Relaxed surfaces of Pd8InSb2 (C2/m)

Miller indices refer to the conventional cell with roughly a = 14.9 Å, b = 4.1 Å, c = 6.5 Å, beta = 110.1°. A slab's termination, or an adsorbate's site, needn't be the most stable one. Unless it was free, the lattice is the bulk crystal's, which may come from another functional.

A (100) slab with COH3 added as an adsorbate (CH3In4OPd32Sb8), relaxed in RPBE with the first 22 atoms held:
49
Lattice="4.1893 6.5428 0 -4.1893 6.5428 0 0 0 26.9978" pbc="T T F"
Sb 0 0.624 5.919
Sb 0 7.166 5.919
Pd -2.095 5.335 6.243
Pd 2.095 5.335 6.243
Pd 0 3.313 6.7
Pd 0 9.856 6.7
Pd -2.095 7.897 7.454
Pd 2.095 7.897 7.454
Pd 0 5.794 8.216
Pd 0 12.337 8.216
In -2.095 3.901 8.659
In 2.095 3.901 8.659
Pd 0 2.042 9.238
Pd 0 8.585 9.238
Pd -2.095 6.444 9.967
Pd 2.095 6.444 9.967
Pd 0 4.592 10.945
Pd 0 11.135 10.945
Pd -2.095 9.097 11.18
Pd 2.095 9.097 11.18
Sb 0 0.715 11.528
Sb 0 7.258 11.528
Sb -2.096 4.51 12.971
Sb 2.089 4.499 12.986
Pd -0.007 2.658 13.323
Pd -0.003 9.222 13.322
Pd 2.076 7.177 13.542
Pd -2.079 7.182 13.555
Pd -0.011 5.323 14.513
Pd -0.004 11.908 14.498
Pd -2.102 9.682 15.278
Pd 2.1 9.718 15.257
In 0.018 1.324 15.868
In -0.006 7.857 15.864
Pd -2.081 5.974 16.286
Pd 2.069 5.968 16.255
Pd 0.006 3.883 17.035
Pd -0.012 10.447 16.972
Pd 2.109 8.427 17.778
Pd -2.099 8.505 17.906
Pd -0.006 12.949 18.247
Pd 0 6.395 18.375
Sb -2.113 4.515 18.532
Sb 2.077 4.647 18.563
O -0.873 7.883 19.669
H -2.192 6.791 20.914
C -1.418 7.582 20.946
H -1.879 8.49 21.377
H -0.618 7.247 21.63

A (100) slab with COH3 added as an adsorbate (CH3In4OPd32Sb8), relaxed in RPBE with the first 22 atoms held:
49
Lattice="4.1893 6.5428 0 -4.1893 6.5428 0 0 0 26.9978" pbc="T T F"
Sb 0 0.624 5.919
Sb 0 7.166 5.919
Pd -2.095 5.335 6.243
Pd 2.095 5.335 6.243
Pd 0 3.313 6.7
Pd 0 9.856 6.7
Pd -2.095 7.897 7.454
Pd 2.095 7.897 7.454
Pd 0 5.794 8.216
Pd 0 12.337 8.216
In -2.095 3.901 8.659
In 2.095 3.901 8.659
Pd 0 2.042 9.238
Pd 0 8.585 9.238
Pd -2.095 6.444 9.967
Pd 2.095 6.444 9.967
Pd 0 4.592 10.945
Pd 0 11.135 10.945
Pd -2.095 9.097 11.18
Pd 2.095 9.097 11.18
Sb 0 0.715 11.528
Sb 0 7.258 11.528
Sb 2.095 4.518 12.95
Sb -2.095 4.507 12.985
Pd -0.001 2.672 13.319
Pd 0.001 9.215 13.319
Pd 2.095 7.18 13.526
Pd -2.095 7.185 13.565
Pd 0.007 5.347 14.501
Pd -0.007 11.89 14.501
Pd -2.095 9.726 15.254
Pd 2.095 9.693 15.261
In 0.033 1.33 15.866
In -0.033 7.873 15.866
Pd -2.095 5.935 16.272
Pd 2.095 6.019 16.254
Pd 0.019 3.914 17.01
Pd -0.019 10.457 17.01
Pd 2.095 8.424 17.799
Pd -2.095 8.565 17.816
Pd -0.027 6.459 18.322
Pd 0.027 13.001 18.322
Sb -2.095 4.471 18.532
Sb 2.095 4.739 18.555
O -2.095 7.266 19.572
C -2.095 7.81 20.893
H 1.201 1.889 21.075
H -1.201 8.432 21.075
H -2.095 6.987 21.631
